Relaxed surfaces of HgZn3Te4 (Pmn21)

Miller indices refer to the conventional cell with roughly a = 8.9 Å, b = 7.7 Å, c = 7.3 Å. A slab's termination, or an adsorbate's site, needn't be the most stable one. Unless it was free, the lattice is the bulk crystal's, which may come from another functional.

A (120) slab (6 Hg, 24 Te and 18 Zn atoms), relaxed in r2SCAN+rVV10:
48
Lattice="7.1916 0 0 0 19.0096 0 0 0 23.9925" pbc="T T F"
Te 0.98 16.423 7.035
Te 4.598 0.103 7.308
Te 1.006 4.809 7.756
Zn 3.381 16.908 7.755
Zn 7.007 18.509 7.956
Te 4.355 7.632 8.16
Te 0.708 12.382 8.537
Zn 3.378 5.3 8.586
Hg 6.967 7.046 8.756
Zn 0.208 14.91 9.052
Te 4.688 15.106 9.093
Hg 3.258 12.72 9.376
Zn 3.723 0.947 9.628
Te 1.062 1.087 9.594
Te 4.653 3.435 9.869
Zn 0.123 3.554 9.873
Zn 3.7 8.477 10.543
Te 1.048 8.617 10.684
Zn 0.103 11.134 10.738
Te 4.645 10.921 10.971
Te 1.069 15.858 11.377
Zn 3.729 15.982 11.402
Hg 0.089 18.486 11.695
Te 4.454 18.512 11.746
Te 0.858 4.501 12.246
Hg 3.685 4.528 12.297
Zn 0.133 7.032 12.591
Te 4.665 7.155 12.615
Te 1.049 12.092 13.022
Zn 3.699 11.88 13.255
Te 4.644 14.396 13.308
Zn 0.104 14.537 13.45
Zn 3.719 0.45 14.12
Te 1.057 0.568 14.123
Te 4.658 2.917 14.398
Zn 0.127 3.057 14.364
Hg 6.854 10.293 14.617
Te 1.092 7.907 14.9
Zn 3.803 8.103 14.94
Hg 3.371 15.967 15.236
Zn 6.973 17.713 15.407
Te 4.304 10.631 15.455
Te 0.759 15.381 15.832
Zn 3.412 4.505 16.036
Zn 6.977 6.106 16.238
Te 4.602 18.205 16.236
Te 1.002 3.901 16.685
Te 4.575 6.59 16.957

A (120) slab (6 Hg, 24 Te and 18 Zn atoms), relaxed in r2SCAN+rVV10:
48
Lattice="7.1916 0 0 0 19.0096 0 0 0 24.1344" pbc="T T F"
Te 0.723 1.353 7.001
Te 4.613 4.329 7.312
Hg 3.293 1.956 7.688
Te 1.031 9.058 7.733
Zn 6.955 3.516 7.978
Te 4.621 11.549 8.024
Zn 3.415 9.371 8.627
Te 0.951 16.421 8.718
Zn 7.014 11.05 8.799
Zn 0.185 18.897 9.139
Te 4.661 18.954 9.166
Zn 3.326 16.771 9.527
Te 1.049 4.976 9.704
Zn 3.717 4.994 9.681
Hg 0.095 7.68 9.972
Te 4.452 7.532 10.143
Hg 3.694 12.398 10.519
Te 0.854 12.523 10.663
Zn 0.109 15.131 10.813
Te 4.631 15.079 10.976
Te 1.062 1.04 11.362
Zn 3.724 0.988 11.411
Te 4.651 3.458 11.633
Zn 0.117 3.487 11.659
Zn 3.713 8.524 12.476
Te 1.055 8.553 12.501
Zn 0.128 11.023 12.724
Te 4.657 10.971 12.773
Te 1.035 15.942 13.158
Zn 3.705 15.89 13.322
Te 4.45 18.497 13.471
Hg 0.098 18.623 13.615
Te 0.857 4.479 13.991
Hg 3.69 4.331 14.163
Te 4.645 7.035 14.431
Zn 0.121 7.017 14.453
Zn 6.922 14.249 14.607
Te 1.066 12.067 14.968
Zn 3.781 12.124 14.996
Zn 3.419 0.961 15.336
Te 4.547 14.6 15.416
Zn 7.011 2.641 15.507
Te 1.025 0.463 16.111
Zn 3.36 8.495 16.157
Te 4.627 2.953 16.402
Hg 6.889 10.055 16.446
Te 1.018 7.682 16.823
Te 4.318 10.658 17.133

A (100) slab (4 Hg, 16 Te and 12 Zn atoms), relaxed in r2SCAN+rVV10 with the first 16 atoms held:
32
Lattice="7.1916 0 0 0 7.5451 0 0 0 29.6237" pbc="T T F"
Zn 3.614 1.3 11.492
Te 0.979 1.397 11.492
Te 4.371 6.322 11.492
Hg 7.179 6.3 11.492
Te 4.584 2.566 13.576
Zn 0.03 2.531 13.678
Zn 3.626 5.014 13.668
Te 0.988 4.979 13.77
Te 0.775 1.223 15.854
Hg 3.583 1.245 15.854
Te 4.575 6.148 15.854
Zn 0.018 6.245 15.854
Te 0.988 4.979 17.938
Zn 0.03 2.531 18.03
Zn 3.626 5.014 18.04
Te 4.584 2.566 18.132
Te 0.673 1.359 6.994
Te 4.526 6.002 6.986
Hg 3.279 0.809 7.635
Zn 6.9 6.641 7.7
Te 0.99 4.963 9.197
Zn 0.028 2.485 9.269
Zn 3.656 5.057 9.266
Te 4.569 2.573 9.404
Te 0.986 1.357 20.188
Te 4.387 6.352 20.189
Zn 3.651 1.385 20.308
Hg 0.033 6.184 20.33
Zn 6.97 2.973 21.822
Zn 3.33 4.641 21.842
Te 4.544 2.478 22.512
Te 0.954 5.07 22.722

A (010) slab (4 Hg, 16 Te and 12 Zn atoms), relaxed in r2SCAN+rVV10:
32
Lattice="7.1916 0 0 0 8.7241 0 0 0 26.9044" pbc="T T F"
Te 0.649 4.362 6.907
Te 0.912 0 7.033
Hg 3.198 4.362 7.766
Zn 3.285 0 7.872
Zn 0.189 2.183 8.326
Zn 0.189 6.541 8.326
Te 4.66 2.097 8.496
Te 4.66 6.627 8.496
Te 1.041 2.271 10.835
Te 1.041 6.453 10.835
Zn 3.683 2.181 10.962
Zn 3.683 6.544 10.962
Zn 0.084 4.362 12.098
Te 4.633 4.362 12.095
Hg 0.035 0 12.161
Te 4.421 0 12.268
Te 0.826 4.362 14.636
Hg 3.631 4.362 14.743
Te 1.038 0 14.809
Zn 3.679 0 14.807
Zn 0.087 2.181 15.942
Zn 0.087 6.543 15.942
Te 4.637 2.091 16.069
Te 4.637 6.633 16.069
Te 1.064 2.265 18.409
Te 1.064 6.459 18.409
Zn 3.785 2.179 18.578
Zn 3.785 6.545 18.578
Zn 6.881 4.362 19.032
Hg 6.794 0 19.138
Te 4.508 4.362 19.872
Te 4.245 0 19.998

A (110) slab (4 Hg, 16 Te and 12 Zn atoms), relaxed in r2SCAN+rVV10:
32
Lattice="7.1916 0 0 0 11.5342 0 0 0 24.704" pbc="T T F"
Te 4.317 10.823 7.008
Te 0.996 7.986 7.498
Hg 6.904 10.391 7.756
Zn 3.369 8.723 8.12
Te 4.554 3.369 8.362
Zn 3.787 0.949 8.976
Te 1.077 0.894 9.147
Zn 6.933 3.108 9.187
Te 4.64 7.276 9.86
Zn 0.106 7.421 9.89
Zn 3.711 4.81 10.359
Te 1.05 4.99 10.375
Te 4.664 0.131 11.333
Zn 0.12 11.519 11.45
Hg 3.672 9.067 11.821
Te 0.848 9.02 11.876
Te 4.444 4.151 12.828
Hg 0.076 4.104 12.883
Zn 3.716 1.651 13.254
Te 1.068 1.506 13.371
Te 4.646 8.181 14.329
Zn 0.115 8.36 14.345
Zn 3.702 5.75 14.814
Te 1.044 5.894 14.844
Zn 3.337 10.063 15.517
Te 4.673 0.743 15.557
Zn 0.191 0.687 15.728
Te 0.959 9.801 16.342
Zn 6.965 4.448 16.584
Hg 3.308 2.78 16.948
Te 4.591 5.185 17.206
Te 0.722 2.348 17.696

A (110) slab (4 Hg, 16 Te and 12 Zn atoms), relaxed in r2SCAN+rVV10:
32
Lattice="7.1916 0 0 0 11.5342 0 0 0 24.9333" pbc="T T F"
Te 4.572 2.399 6.951
Te 0.993 11.469 7.449
Zn 6.95 2.146 7.848
Zn 3.382 0.507 8.196
Te 4.559 6.823 8.352
Hg 3.854 4.201 8.989
Te 0.909 4.059 9.18
Zn 6.891 6.352 9.239
Hg 0.057 10.807 9.995
Te 4.418 10.695 10.159
Zn 3.695 8.109 10.447
Te 1.03 8.153 10.539
Te 4.639 3.249 11.563
Zn 0.1 3.288 11.601
Zn 3.684 0.837 12.056
Te 1.033 0.884 12.134
Te 4.629 7.351 12.799
Zn 0.088 7.398 12.877
Zn 3.696 4.947 13.332
Te 1.044 4.986 13.371
Te 4.626 0.082 14.394
Zn 0.099 0.126 14.486
Te 0.822 9.074 14.775
Hg 3.653 8.962 14.938
Zn 3.295 1.883 15.694
Te 4.505 4.176 15.754
Hg 0.258 4.034 15.944
Te 0.964 1.412 16.581
Zn 6.978 7.727 16.737
Zn 3.355 6.089 17.085
Te 4.589 8.3 17.484
Te 0.976 5.836 17.982

A (010) slab (4 Hg, 16 Te and 12 Zn atoms), relaxed in r2SCAN+rVV10:
32
Lattice="7.1916 0 0 0 8.7241 0 0 0 26.9366" pbc="T T F"
Te 0.899 2.281 6.9
Te 0.899 6.443 6.9
Zn 3.255 2.197 7.804
Zn 3.255 6.527 7.804
Zn 0.176 4.362 8.311
Te 4.635 4.362 8.259
Hg 0.246 0 8.365
Te 4.473 0 8.502
Te 0.808 4.362 10.886
Hg 3.619 4.362 10.942
Zn 3.664 0 11.022
Te 1.023 0 11.082
Zn 0.078 2.188 12.207
Zn 0.078 6.536 12.207
Te 4.63 2.093 12.277
Te 4.63 6.631 12.277
Zn 3.674 2.174 14.73
Te 1.034 2.269 14.66
Te 1.034 6.455 14.66
Zn 3.674 6.55 14.73
Zn 0.068 4.362 15.915
Te 4.619 4.362 15.854
Hg 0.023 0 15.994
Te 4.404 0 16.05
Te 0.877 4.362 18.435
Zn 3.772 0 18.625
Hg 3.842 4.362 18.572
Te 1.039 0 18.678
Zn 6.851 2.165 19.132
Zn 6.851 6.56 19.132
Te 4.495 2.081 20.036
Te 4.495 6.643 20.036

A (100) slab (4 Hg, 16 Te and 12 Zn atoms), relaxed in r2SCAN+rVV10:
32
Lattice="7.1916 0 0 0 7.5451 0 0 0 31.7186" pbc="T T F"
Te 4.446 2.453 6.832
Zn 6.571 2.096 7.891
Zn 3.882 1.246 9.038
Te 4.319 6.195 9.074
Te 1.15 1.337 9.469
Hg 6.865 6.492 9.888
Te 4.622 2.561 11.279
Zn 3.767 5.083 11.361
Zn 0.038 2.521 11.601
Te 1.101 4.938 11.665
Hg 3.679 1.249 13.569
Te 4.643 6.137 13.629
Te 0.854 1.212 13.737
Zn 0.086 6.232 13.739
Te 1.048 4.982 15.828
Zn 3.689 5.013 15.816
Zn 0.093 2.533 15.902
Te 4.644 2.563 15.891
Zn 3.682 1.313 17.979
Te 4.45 6.333 17.981
Te 1.047 1.408 18.09
Hg 0.083 6.296 18.15
Te 4.697 2.607 20.054
Zn 3.634 5.024 20.117
Zn 0.172 2.462 20.358
Te 1.026 4.984 20.439
Hg 3.269 1.053 21.831
Te 4.746 6.208 22.249
Te 0.723 1.35 22.645
Zn 0.286 6.299 22.68
Zn 2.975 5.449 23.828
Te 0.85 5.092 24.887

A (010) slab (6 Hg, 24 Te and 18 Zn atoms), relaxed in r2SCAN+rVV10 with the first 16 atoms held:
48
Lattice="7.1916 0 0 0 8.7241 0 0 0 34.4494" pbc="T T F"
Te 0.775 4.362 14.675
Hg 3.583 4.362 14.697
Te 0.979 0 14.849
Zn 3.614 0 14.752
Te 4.584 2.084 16.018
Zn 0.03 2.186 15.983
Zn 0.03 6.538 15.983
Te 4.584 6.64 16.018
Te 0.988 2.278 18.431
Te 0.988 6.446 18.431
Zn 3.626 2.176 18.466
Zn 3.626 6.548 18.466
Te 4.575 4.362 19.6
Zn 0.018 4.362 19.697
Te 4.371 0 19.774
Hg 7.179 0 19.752
Te 0.571 4.362 6.926
Te 0.839 0 7.049
Hg 3.125 4.362 7.76
Zn 3.218 0 7.865
Zn 0.121 2.18 8.347
Zn 0.121 6.544 8.347
Te 4.591 2.098 8.48
Te 4.591 6.626 8.48
Zn 3.617 2.182 10.948
Te 0.976 2.27 10.856
Te 0.976 6.454 10.856
Zn 3.617 6.542 10.948
Zn 0.039 4.362 12.137
Te 4.585 4.362 12.07
Te 4.373 0 12.235
Hg 7.188 0 12.205
Te 0.777 4.362 22.214
Hg 3.592 4.362 22.245
Zn 3.634 0 22.312
Te 0.989 0 22.38
Zn 0.021 2.18 23.501
Zn 0.021 6.544 23.501
Te 4.572 2.092 23.593
Te 4.572 6.632 23.593
Te 0.995 2.264 25.969
Te 0.995 6.46 25.969
Zn 3.716 2.182 26.102
Zn 3.716 6.542 26.102
Zn 6.814 4.362 26.584
Hg 6.721 0 26.69
Te 4.434 4.362 27.4
Te 4.167 0 27.523

A (120) slab (10 Hg, 40 Te and 30 Zn atoms), relaxed in r2SCAN+rVV10 with the first 32 atoms held:
80
Lattice="7.1916 0 0 0 19.0096 0 0 0 30.9178" pbc="T T F"
Te 0.775 4.489 12.253
Hg 3.583 4.498 12.274
Zn 0.03 7.005 12.59
Te 4.584 7.113 12.582
Zn 3.626 11.995 13.138
Te 0.988 12.074 13.066
Te 4.575 14.451 13.311
Zn 0.018 14.49 13.4
Zn 3.614 0.516 14.055
Te 0.979 0.554 14.144
Zn 0.03 3.011 14.317
Te 4.584 2.932 14.39
Te 0.988 7.893 14.874
Zn 3.626 8 14.865
Te 4.371 10.517 15.202
Hg 7.179 10.508 15.182
Te 0.775 15.491 15.716
Hg 3.583 15.5 15.736
Te 4.584 18.115 16.044
Zn 0.03 18.008 16.053
Te 0.988 4.067 16.528
Zn 3.626 3.987 16.6
Te 4.575 6.444 16.774
Zn 0.018 6.482 16.863
Zn 3.614 11.518 17.518
Te 0.979 11.557 17.607
Zn 0.03 14.013 17.78
Te 4.584 13.934 17.852
Te 0.988 18.895 18.336
Zn 3.626 19.003 18.328
Hg 7.179 2.5 18.644
Te 4.371 2.509 18.665
Te 0.9 16.418 7.043
Te 4.518 0.09 7.282
Te 0.924 4.824 7.757
Zn 3.304 16.9 7.754
Zn 6.925 18.508 7.957
Te 4.27 7.643 8.141
Zn 3.302 5.31 8.573
Te 0.628 12.383 8.574
Hg 6.882 7.067 8.749
Zn 0.133 14.915 9.068
Te 4.611 15.117 9.119
Hg 3.191 12.725 9.358
Zn 3.635 0.954 9.59
Te 0.976 1.087 9.596
Te 4.574 3.433 9.843
Zn 0.046 3.558 9.869
Zn 3.617 8.468 10.529
Te 0.97 8.605 10.702
Zn 0.045 11.124 10.783
Te 4.585 10.911 10.935
Te 0.985 15.881 11.389
Zn 3.633 16.023 11.416
Te 4.368 18.541 11.721
Hg 7.189 18.504 11.724
Te 0.772 7.467 19.197
Hg 3.593 7.505 19.194
Zn 0.037 9.985 19.502
Te 4.58 10.127 19.529
Te 0.989 15.097 19.983
Zn 3.641 14.884 20.135
Te 4.565 17.403 20.216
Zn 0.021 17.54 20.388
Zn 3.641 3.441 21.049
Te 0.978 3.565 21.075
Te 4.572 5.912 21.322
Zn 0.04 6.045 21.328
Hg 6.787 13.283 21.56
Te 1.015 10.891 21.799
Zn 3.728 11.093 21.85
Hg 3.287 18.941 22.169
Zn 6.898 1.689 22.345
Te 4.224 13.625 22.344
Te 0.674 18.365 22.777
Zn 3.33 7.5 22.96
Te 4.519 2.174 23.16
Zn 6.9 9.108 23.164
Te 0.922 6.908 23.636
Te 4.496 9.59 23.875

A (120) slab with CO added as an adsorbate (1 C, 6 Hg, 1 O, 24 Te and 18 Zn atoms), relaxed in r2SCAN+rVV10 with the first 24 atoms held:
50
Lattice="7.1916 0 0 0 19.0063 0 0 0 23.9949" pbc="T T F"
Te 0.978 16.417 5.784
Te 4.596 0.098 6.054
Te 1.003 4.811 6.502
Zn 3.382 16.897 6.502
Zn 7.008 18.505 6.705
Te 4.35 7.638 6.899
Zn 3.377 5.304 7.328
Te 0.709 12.378 7.285
Hg 6.964 7.057 7.489
Zn 0.212 14.905 7.807
Te 4.689 15.102 7.848
Hg 3.263 12.709 8.112
Te 1.061 1.084 8.347
Zn 3.722 0.943 8.374
Te 4.652 3.435 8.608
Zn 0.123 3.556 8.62
Zn 3.702 8.473 9.287
Te 1.049 8.615 9.429
Zn 0.107 11.133 9.489
Te 4.648 10.917 9.719
Te 1.068 15.856 10.133
Zn 3.728 15.977 10.158
Hg 0.089 18.488 10.457
Te 4.453 18.511 10.499
Te 0.863 4.499 10.994
Hg 3.691 4.515 11.041
Zn 0.134 7.03 11.336
Te 4.666 7.148 11.36
Te 1.051 12.103 11.776
Zn 3.701 11.88 12.005
Te 4.645 14.399 12.072
Zn 0.103 14.558 12.213
Zn 3.72 0.448 12.873
Te 1.056 0.556 12.866
Te 4.675 2.911 13.146
Zn 0.15 3.045 13.109
Hg 6.865 10.301 13.372
Te 1.098 7.905 13.646
Zn 3.812 8.099 13.684
Hg 3.378 15.951 14.017
Te 4.308 10.625 14.204
Zn 7.101 17.832 14.49
Te 0.757 15.377 14.595
Zn 3.43 4.496 14.782
Zn 6.988 6.104 14.986
Te 4.576 18.211 15.012
Te 1.017 3.897 15.434
Te 4.586 6.584 15.704
C 0.749 18.584 16.335
O 1.138 18.952 17.324

A (120) slab with CO added as an adsorbate (1 C, 6 Hg, 1 O, 24 Te and 18 Zn atoms), relaxed in r2SCAN+rVV10 with the first 24 atoms held:
50
Lattice="7.1916 0 0 0 19.0063 0 0 0 23.9949" pbc="T T F"
Te 0.978 16.417 5.784
Te 4.596 0.098 6.054
Te 1.003 4.811 6.502
Zn 3.382 16.897 6.502
Zn 7.008 18.505 6.705
Te 4.35 7.638 6.899
Zn 3.377 5.304 7.328
Te 0.709 12.378 7.285
Hg 6.964 7.057 7.489
Zn 0.212 14.905 7.807
Te 4.689 15.102 7.848
Hg 3.263 12.709 8.112
Te 1.061 1.084 8.347
Zn 3.722 0.943 8.374
Te 4.652 3.435 8.608
Zn 0.123 3.556 8.62
Zn 3.702 8.473 9.287
Te 1.049 8.615 9.429
Zn 0.107 11.133 9.489
Te 4.648 10.917 9.719
Te 1.068 15.856 10.133
Zn 3.728 15.977 10.158
Hg 0.089 18.488 10.457
Te 4.453 18.511 10.499
Te 0.843 4.492 11.001
Hg 3.659 4.545 11.019
Zn 0.13 7.025 11.331
Te 4.664 7.154 11.356
Te 1.05 12.086 11.779
Zn 3.7 11.87 12.006
Te 4.645 14.393 12.069
Zn 0.108 14.532 12.206
Zn 3.736 0.468 12.869
Te 1.067 0.572 12.882
Te 4.642 2.941 13.108
Zn 0.112 3.048 13.125
Hg 6.86 10.275 13.373
Te 1.089 7.884 13.647
Zn 3.794 8.08 13.679
Hg 3.372 15.966 13.993
Te 4.304 10.609 14.201
Zn 6.982 17.719 14.162
Te 0.759 15.385 14.589
Zn 6.974 6.099 15.004
Te 4.607 18.212 14.989
Zn 3.514 4.286 15.066
Te 0.963 3.878 15.463
Te 4.566 6.579 15.698
C 4.298 3.139 16.73
O 4.703 2.624 17.645

A (120) slab with CO added as an adsorbate (1 C, 6 Hg, 1 O, 24 Te and 18 Zn atoms), relaxed in r2SCAN+rVV10 with the first 24 atoms held:
50
Lattice="7.1916 0 0 0 19.0063 0 0 0 23.9949" pbc="T T F"
Te 0.978 16.417 5.784
Te 4.596 0.098 6.054
Te 1.003 4.811 6.502
Zn 3.382 16.897 6.502
Zn 7.008 18.505 6.705
Te 4.35 7.638 6.899
Zn 3.377 5.304 7.328
Te 0.709 12.378 7.285
Hg 6.964 7.057 7.489
Zn 0.212 14.905 7.807
Te 4.689 15.102 7.848
Hg 3.263 12.709 8.112
Te 1.061 1.084 8.347
Zn 3.722 0.943 8.374
Te 4.652 3.435 8.608
Zn 0.123 3.556 8.62
Zn 3.702 8.473 9.287
Te 1.049 8.615 9.429
Zn 0.107 11.133 9.489
Te 4.648 10.917 9.719
Te 1.068 15.856 10.133
Zn 3.728 15.977 10.158
Hg 0.089 18.488 10.457
Te 4.453 18.511 10.499
Te 0.857 4.497 10.996
Hg 3.685 4.517 11.04
Zn 0.131 7.032 11.336
Te 4.663 7.151 11.361
Te 1.054 12.092 11.761
Zn 3.699 11.873 12.002
Te 4.649 14.389 12.06
Zn 0.11 14.528 12.202
Zn 3.719 0.446 12.873
Te 1.058 0.566 12.887
Te 4.659 2.914 13.15
Zn 0.127 3.058 13.116
Hg 6.887 10.328 13.415
Te 1.093 7.912 13.639
Zn 3.804 8.106 13.684
Hg 3.376 15.954 13.987
Te 4.308 10.631 14.205
Zn 6.973 17.704 14.161
Te 0.761 15.371 14.587
Zn 3.414 4.507 14.782
Zn 6.984 6.115 14.983
Te 4.601 18.194 14.989
Te 1.004 3.909 15.433
Te 4.58 6.593 15.701
C 0.985 11.505 15.862
O 1.205 11.766 16.934

A (120) slab (6 Hg, 24 Te and 18 Zn atoms), relaxed in r2SCAN+rVV10 with the first 24 atoms held:
48
Lattice="7.1916 0 0 0 19.0063 0 0 0 23.9949" pbc="T T F"
Te 0.978 16.417 5.784
Te 4.596 0.098 6.054
Te 1.003 4.811 6.502
Zn 3.382 16.897 6.502
Zn 7.008 18.505 6.705
Te 4.35 7.638 6.899
Zn 3.377 5.304 7.328
Te 0.709 12.378 7.285
Hg 6.964 7.057 7.489
Zn 0.212 14.905 7.807
Te 4.689 15.102 7.848
Hg 3.263 12.709 8.112
Te 1.061 1.084 8.347
Zn 3.722 0.943 8.374
Te 4.652 3.435 8.608
Zn 0.123 3.556 8.62
Zn 3.702 8.473 9.287
Te 1.049 8.615 9.429
Zn 0.107 11.133 9.489
Te 4.648 10.917 9.719
Te 1.068 15.856 10.133
Zn 3.728 15.977 10.158
Hg 0.089 18.488 10.457
Te 4.453 18.511 10.499
Te 0.857 4.497 10.994
Hg 3.685 4.514 11.042
Zn 0.13 7.029 11.335
Te 4.663 7.148 11.359
Te 1.052 12.093 11.774
Zn 3.699 11.873 12.005
Te 4.645 14.391 12.062
Zn 0.106 14.536 12.207
Zn 3.717 0.445 12.874
Te 1.055 0.562 12.886
Te 4.658 2.913 13.15
Zn 0.129 3.054 13.114
Hg 6.86 10.297 13.374
Te 1.093 7.906 13.642
Zn 3.807 8.1 13.684
Hg 3.372 15.951 13.994
Te 4.305 10.626 14.205
Zn 6.968 17.702 14.168
Te 0.756 15.373 14.591
Zn 3.411 4.503 14.785
Zn 6.978 6.11 14.986
Te 4.596 18.197 14.994
Te 1 3.905 15.434
Te 4.575 6.589 15.704
